Relaxed structures: I-4 ZnIn2Se4(100) on Pm-3m KMnF3(100)

1 cell of ZnIn2Se4(100) on 2 of KMnF3(100), with [010] along [011]; the film is strained by +3.0% and +1.7% in the plane and −2.5% along its normal. The learned potential PET-MAD placed the film on the substrate, for up to three pairs of terminations. DFT then relaxed up to 6 Å on each side of the interface, with the rest of the substrate held and the rest of the film rigid, and the same atoms of each slab alone.

The interface (60 F, 16 In, 20 K, 20 Mn, 32 Se and 8 Zn atoms), relaxed in r2SCAN+rVV10:
156
Lattice="5.8731 0 0 0 11.7461 0 0 0 57.6" pbc="T T F"
F 5.864 0.002 7.258
F 2.938 2.936 7.26
F 5.864 5.875 7.258
F 2.938 8.808 7.26
K 2.943 0.005 7.471
K 0 2.938 7.473
K 2.943 5.878 7.471
K 0 8.811 7.473
Mn 5.872 -0.001 9.205
Mn 2.935 2.936 9.206
Mn 5.872 5.872 9.205
Mn 2.935 8.809 9.206
F 1.47 1.468 9.262
F 4.404 1.468 9.265
F 1.469 4.408 9.259
F 4.406 4.405 9.262
F 1.47 7.34 9.262
F 4.404 7.341 9.265
F 1.469 10.281 9.259
F 4.406 10.278 9.262
F 0.002 0 11.196
K 2.934 0.001 11.249
F 2.935 2.936 11.198
F 0.002 5.873 11.196
K 2.934 5.874 11.249
F 2.935 8.809 11.198
K 5.871 2.937 11.251
K 5.871 8.81 11.251
Mn 0 0 13.172
F 1.468 1.468 13.172
F 4.405 1.468 13.172
Mn 2.937 2.937 13.172
F 1.468 4.405 13.172
F 4.405 4.405 13.172
Mn 0 5.873 13.172
F 1.468 7.341 13.172
F 4.405 7.341 13.172
Mn 2.937 8.81 13.172
F 1.468 10.278 13.172
F 4.405 10.278 13.172
F 0 0 15.248
K 2.937 0 15.248
K 0 2.937 15.248
F 2.937 2.937 15.248
F 0 5.873 15.248
K 2.937 5.873 15.248
K 0 8.81 15.248
F 2.937 8.81 15.248
Mn 0 0 17.325
F 1.468 1.468 17.325
F 4.405 1.468 17.325
Mn 2.937 2.937 17.325
F 1.468 4.405 17.325
F 4.405 4.405 17.325
Mn 0 5.873 17.325
F 1.468 7.341 17.325
F 4.405 7.341 17.325
Mn 2.937 8.81 17.325
F 1.468 10.278 17.325
F 4.405 10.278 17.325
F 0 0 19.401
K 2.937 0 19.401
K 0 2.937 19.401
F 2.937 2.937 19.401
F 0 5.873 19.401
K 2.937 5.873 19.401
K 0 8.81 19.401
F 2.937 8.81 19.401
F 1.483 1.493 21.426
F 4.411 4.403 21.422
Mn 0.017 0.019 21.5
F 4.402 1.474 21.5
Mn 2.945 2.951 21.49
F 1.484 4.421 21.452
Mn 0.005 5.871 21.485
F 1.467 7.344 21.469
F 4.42 7.348 21.451
Mn 2.949 8.817 21.481
F 1.478 10.286 21.454
F 4.424 10.293 21.483
F 2.947 8.772 23.527
K 2.95 0.046 23.613
F 0.138 0.131 23.566
K 0.023 2.942 23.623
F 2.932 3.041 23.572
F 5.813 5.752 23.552
K 2.957 5.894 23.595
K 0.046 8.837 23.579
F 4.439 10.301 25.311
F 1.471 7.337 25.373
F 4.418 1.526 25.528
Mn 0.035 0.05 25.647
Mn 2.962 2.987 25.631
Mn 0.028 5.886 25.599
F 4.453 7.358 25.585
Mn 2.988 8.842 25.592
F 1.511 10.295 25.562
F 1.515 1.525 25.654
F 1.494 4.445 25.676
F 4.421 4.443 25.736
Se 2.373 8.162 28.159
Se 5.2 11.22 28.207
In 1.172 10.036 29.438
Zn 4.47 0.738 30.027
In 3.817 7.536 30.112
Se 5.657 2.657 30.868
Se 2.548 5.428 30.989
Se 2.706 11.319 31.173
Se 5.74 8.582 31.352
In 1.176 1.159 32.528
In 4.144 4.042 32.516
Zn 1.22 6.89 32.506
Se 2.722 8.48 33.692
Se 5.431 11.327 33.823
Se 5.783 5.455 33.97
Se 2.629 2.62 34.094
Zn 4.147 1.082 35.287
In 4.145 6.993 35.287
In 1.211 9.907 35.285
Se 5.666 2.62 36.476
Se 2.509 5.452 36.602
Se 2.846 11.328 36.75
Se 5.566 8.493 36.874
In 1.209 1.12 38.067
In 4.148 4.034 38.065
Zn 1.21 6.955 38.067
Se 2.73 8.493 39.256
Se 5.445 11.325 39.382
Se 5.783 5.455 39.53
Se 2.629 2.62 39.654
Zn 4.147 1.082 40.847
In 4.145 6.993 40.847
In 1.211 9.907 40.845
Se 5.666 2.62 42.035
Se 2.509 5.452 42.162
Se 2.846 11.328 42.31
Se 5.566 8.493 42.434
In 1.209 1.12 43.627
In 4.148 4.034 43.625
Zn 1.21 6.955 43.627
Se 2.73 8.493 44.815
Se 5.445 11.325 44.941
Se 5.783 5.455 45.09
Se 2.629 2.62 45.214
Zn 4.153 1.046 46.397
In 4.144 7.011 46.407
In 1.198 9.899 46.403
Se 5.504 2.691 47.614
Se 2.608 5.397 47.722
Se 2.825 11.318 47.9
Se 5.59 8.487 48.022
In 1.583 1.643 48.835
Zn 0.87 6.524 48.922
In 4.178 4.158 49.493
Se 2.74 2.516 50.85
Se 5.738 5.616 50.8

The strained slab of I-4 ZnIn2Se4(100) alone (16 In, 32 Se and 8 Zn atoms), relaxed in r2SCAN+rVV10:
56
Lattice="5.8731 0 0 0 11.7461 0 0 0 35.84" pbc="T T F"
Se 2.722 8.492 6.53
Se 5.598 11.616 6.575
In 1.285 10.146 7.855
Zn 4.585 0.736 8.467
In 3.892 7.643 8.547
Se 5.736 2.72 9.351
Se 2.649 5.556 9.467
Se 2.841 11.364 9.666
Se 5.844 8.682 9.758
In 1.317 1.251 10.964
In 4.261 4.137 10.972
Zn 1.306 7.019 10.967
Se 2.827 8.588 12.16
Se 5.553 11.444 12.289
Se 0.014 5.565 12.435
Se 2.733 2.73 12.559
Zn 4.251 1.193 13.752
In 4.249 7.103 13.752
In 1.315 10.017 13.75
Se 5.77 2.73 14.94
Se 2.613 5.563 15.066
Se 2.95 11.438 15.215
Se 5.67 8.603 15.339
In 1.313 1.23 16.532
In 4.252 4.144 16.53
Zn 1.315 7.066 16.532
Se 2.834 8.603 17.72
Se 5.549 11.436 17.846
Se 0.014 5.565 17.994
Se 2.733 2.73 18.119
Zn 4.251 1.193 19.312
In 4.249 7.103 19.312
In 1.315 10.017 19.31
Se 5.77 2.73 20.5
Se 2.613 5.563 20.626
Se 2.95 11.438 20.774
Se 5.67 8.603 20.899
In 1.313 1.23 22.092
In 4.252 4.144 22.09
Zn 1.315 7.066 22.091
Se 2.834 8.603 23.28
Se 5.549 11.436 23.406
Se 0.014 5.565 23.554
Se 2.733 2.73 23.678
Zn 4.257 1.156 24.861
In 4.248 7.121 24.872
In 1.302 10.009 24.868
Se 5.608 2.801 26.079
Se 2.712 5.508 26.187
Se 2.929 11.429 26.365
Se 5.694 8.598 26.487
In 1.687 1.753 27.3
Zn 0.974 6.635 27.387
In 4.282 4.268 27.957
Se 2.844 2.626 29.315
Se 5.842 5.727 29.265

The interface (60 F, 16 In, 20 K, 20 Mn, 32 Se and 8 Zn atoms), relaxed in r2SCAN+rVV10:
156
Lattice="5.8731 0 0 0 11.7461 0 0 0 57.6" pbc="T T F"
F 1.468 1.473 7.14
F 4.406 1.469 7.138
F 1.464 4.411 7.139
F 4.401 4.406 7.139
F 1.468 7.346 7.14
F 4.406 7.342 7.138
F 1.464 10.284 7.139
F 4.401 10.279 7.139
Mn 5.871 0.001 7.191
Mn 2.934 2.937 7.191
Mn 5.871 5.874 7.191
Mn 2.934 8.81 7.191
K 2.941 0.003 9.078
F 5.87 0 9.149
K 0 2.944 9.081
F 2.935 2.936 9.15
K 2.941 5.876 9.078
F 5.87 5.873 9.149
K 0 8.817 9.081
F 2.935 8.809 9.15
Mn 5.872 -0.001 11.124
F 1.467 1.47 11.12
F 4.403 1.468 11.12
Mn 2.934 2.935 11.124
F 1.468 4.409 11.119
F 4.407 4.403 11.12
Mn 5.872 5.872 11.124
F 1.467 7.343 11.12
F 4.403 7.341 11.12
Mn 2.934 8.808 11.124
F 1.468 10.281 11.119
F 4.407 10.276 11.12
F 0 0 13.091
K 2.937 0 13.091
K 0 2.937 13.091
F 2.937 2.937 13.091
F 0 5.873 13.091
K 2.937 5.873 13.091
K 0 8.81 13.091
F 2.937 8.81 13.091
Mn 0 0 15.168
F 1.468 1.468 15.168
F 4.405 1.468 15.168
Mn 2.937 2.937 15.168
F 1.468 4.405 15.168
F 4.405 4.405 15.168
Mn 0 5.873 15.168
F 1.468 7.341 15.168
F 4.405 7.341 15.168
Mn 2.937 8.81 15.168
F 1.468 10.278 15.168
F 4.405 10.278 15.168
F 0 0 17.244
K 2.937 0 17.244
K 0 2.937 17.244
F 2.937 2.937 17.244
F 0 5.873 17.244
K 2.937 5.873 17.244
K 0 8.81 17.244
F 2.937 8.81 17.244
Mn 0 0 19.321
F 1.468 1.468 19.321
F 4.405 1.468 19.321
Mn 2.937 2.937 19.321
F 1.468 4.405 19.321
F 4.405 4.405 19.321
Mn 0 5.873 19.321
F 1.468 7.341 19.321
F 4.405 7.341 19.321
Mn 2.937 8.81 19.321
F 1.468 10.278 19.321
F 4.405 10.278 19.321
K 2.937 0.006 21.316
K 5.872 2.937 21.324
K 2.939 5.869 21.329
K 5.869 8.808 21.323
F 5.861 0.009 21.357
F 2.929 2.952 21.367
F 5.868 5.87 21.373
F 2.959 8.791 21.363
F 1.465 10.289 23.248
F 1.463 1.468 23.321
F 4.399 1.453 23.29
F 4.402 4.404 23.334
F 1.48 7.332 23.318
F 4.407 10.275 23.331
Mn 2.938 2.927 23.43
F 1.464 4.391 23.363
Mn 0.002 5.875 23.429
F 4.41 7.359 23.364
Mn 2.93 8.823 23.413
Mn 0 11.743 23.409
K 5.821 2.866 25.221
K 2.961 5.881 25.229
K 0.052 8.849 25.249
K 2.926 11.737 25.24
F 0.019 0.007 25.428
F 3.036 2.806 25.445
F 5.865 5.883 25.431
F 2.778 8.979 25.406
Se 1.335 4.479 27.748
Se 4.176 7.607 27.793
In 5.723 6.095 29.055
Zn 3.136 8.487 29.676
In 2.48 3.546 29.757
Se 4.324 10.443 30.509
Se 1.209 1.468 30.625
Se 1.416 7.327 30.834
Se 4.437 4.62 30.931
Zn 5.773 2.958 32.147
In 5.758 8.955 32.143
In 2.838 0.086 32.151
Se 1.413 4.535 33.313
Se 4.127 7.391 33.444
Se 4.467 1.513 33.603
Se 1.313 10.425 33.727
In 2.829 3.052 34.92
In 5.768 5.965 34.918
Zn 2.831 8.887 34.92
Se 4.35 10.425 36.108
Se 1.192 1.511 36.234
Se 1.53 7.386 36.383
Se 4.25 4.552 36.507
In 2.832 0.092 37.698
Zn 5.767 3.014 37.7
In 5.766 8.925 37.7
Se 1.414 4.552 38.888
Se 4.129 7.384 39.014
Se 4.467 1.513 39.163
Se 1.313 10.425 39.287
In 2.829 3.052 40.48
In 5.768 5.965 40.478
Zn 2.831 8.887 40.48
Se 4.35 10.425 41.668
Se 1.192 1.511 41.794
Se 1.53 7.386 41.942
Se 4.25 4.552 42.066
In 2.832 0.092 43.258
Zn 5.767 3.014 43.259
In 5.766 8.925 43.26
Se 1.414 4.552 44.448
Se 4.129 7.384 44.574
Se 4.467 1.513 44.722
Se 1.313 10.425 44.846
In 2.828 3.07 46.04
In 5.755 5.958 46.036
Zn 2.837 8.851 46.029
Se 4.188 10.496 47.247
Se 1.292 1.456 47.355
Se 1.509 7.377 47.533
Se 4.274 4.546 47.654
In 0.267 9.448 48.468
Zn 5.427 2.583 48.555
In 2.862 0.217 49.125
Se 4.422 1.675 50.433
Se 1.424 10.321 50.482
